Relaxed surfaces of CeIr2Si2 (I4/mmm)

Miller indices refer to the conventional cell with roughly a = 4.1 Å, c = 10.1 Å. A slab's termination, or an adsorbate's site, needn't be the most stable one. Unless it was free, the lattice is the bulk crystal's, which may come from another functional.

A (001) slab (4 Ce, 8 Ir and 8 Si atoms), relaxed in RPBE:
20
Lattice="4.1217 0 0 0 8.2448 0 0 0 25.7748" pbc="T T F"
Ce 0 4.121 8.088
Si 2.061 2.037 9.008
Si 2.061 6.208 9.01
Ir 0 2.061 10.339
Ir 0 6.183 10.339
Ir 2.061 0 10.363
Ir 2.061 4.122 10.365
Si 0 0 11.602
Si 0 4.122 11.626
Ce 2.061 2.069 12.887
Ce 2.061 6.175 12.888
Si 0 4.122 14.149
Si 0 -0.001 14.173
Ir 2.061 0 15.412
Ir 0 2.061 15.436
Ir 2.061 4.123 15.409
Ir 0 6.183 15.436
Si 2.061 2.037 16.765
Si 2.061 6.208 16.767
Ce 0 4.123 17.687

A (001) slab with N added as an adsorbate (8 Ce, 16 Ir, 1 N and 16 Si atoms, net moment 2.5 μB), relaxed in RPBE with the first 26 atoms held:
41
Lattice="8.2433 0 0 0 8.2448 0 0 0 25.7748" pbc="T T F"
Ce 0 4.121 6.838
Ce 4.122 4.121 6.838
Si 2.061 2.037 7.758
Si 6.182 2.037 7.758
Si 2.061 6.208 7.76
Si 6.182 6.208 7.76
Ir 2.061 0 9.113
Ir 6.182 0 9.113
Ir 0 2.061 9.089
Ir 4.122 2.061 9.089
Ir 2.061 4.122 9.115
Ir 6.182 4.122 9.115
Ir 0 6.183 9.089
Ir 4.122 6.183 9.089
Si 0 0 10.352
Si 4.122 0 10.352
Si 0 4.122 10.376
Si 4.122 4.122 10.376
Ce 2.061 2.069 11.637
Ce 6.182 2.069 11.637
Ce 2.061 6.175 11.638
Ce 6.182 6.175 11.638
Si 0 -0.001 12.923
Si 4.122 -0.001 12.923
Si 0 4.122 12.899
Si 4.122 4.122 12.899
Ir 2.061 4.091 14.083
Ir 0.001 2.064 14.177
Ir 4.121 2.064 14.177
Ir 6.182 4.127 14.153
Ir 0.006 6.176 14.189
Ir 4.116 6.176 14.189
Ir 2.061 8.237 14.179
Ir 6.183 8.244 14.166
Si 2.061 2.036 15.497
Si 6.183 2.071 15.485
Si 2.061 6.205 15.465
Si 6.182 6.19 15.503
Ce 0.148 4.205 16.565
Ce 3.973 4.205 16.566
N 2.061 5.333 17.013

A (001) slab with O added as an adsorbate (8 Ce, 16 Ir, 1 O and 16 Si atoms, net moment 0.1 μB), relaxed in RPBE with the first 26 atoms held:
41
Lattice="8.2433 0 0 0 8.2448 0 0 0 25.7748" pbc="T T F"
Ce 0 4.121 6.838
Ce 4.122 4.121 6.838
Si 2.061 2.037 7.758
Si 6.182 2.037 7.758
Si 2.061 6.208 7.76
Si 6.182 6.208 7.76
Ir 2.061 0 9.113
Ir 6.182 0 9.113
Ir 0 2.061 9.089
Ir 4.122 2.061 9.089
Ir 2.061 4.122 9.115
Ir 6.182 4.122 9.115
Ir 0 6.183 9.089
Ir 4.122 6.183 9.089
Si 0 0 10.352
Si 4.122 0 10.352
Si 0 4.122 10.376
Si 4.122 4.122 10.376
Ce 2.061 2.069 11.637
Ce 6.182 2.069 11.637
Ce 2.061 6.175 11.638
Ce 6.182 6.175 11.638
Si 0 -0.001 12.923
Si 4.122 -0.001 12.923
Si 0 4.122 12.899
Si 4.122 4.122 12.899
Ir 6.182 4.103 14.11
Ir 6.182 0.002 14.179
Ir 4.124 2.063 14.185
Ir 8.241 2.063 14.185
Ir 2.061 4.128 14.161
Ir 4.125 6.179 14.194
Ir 8.239 6.179 14.194
Ir 2.061 8.243 14.167
Si 6.182 6.219 15.442
Si 6.182 2.042 15.524
Si 2.061 2.063 15.495
Si 2.061 6.196 15.519
Ce 4.223 4.164 16.504
Ce 8.142 4.164 16.504
O 6.182 5.528 17.018
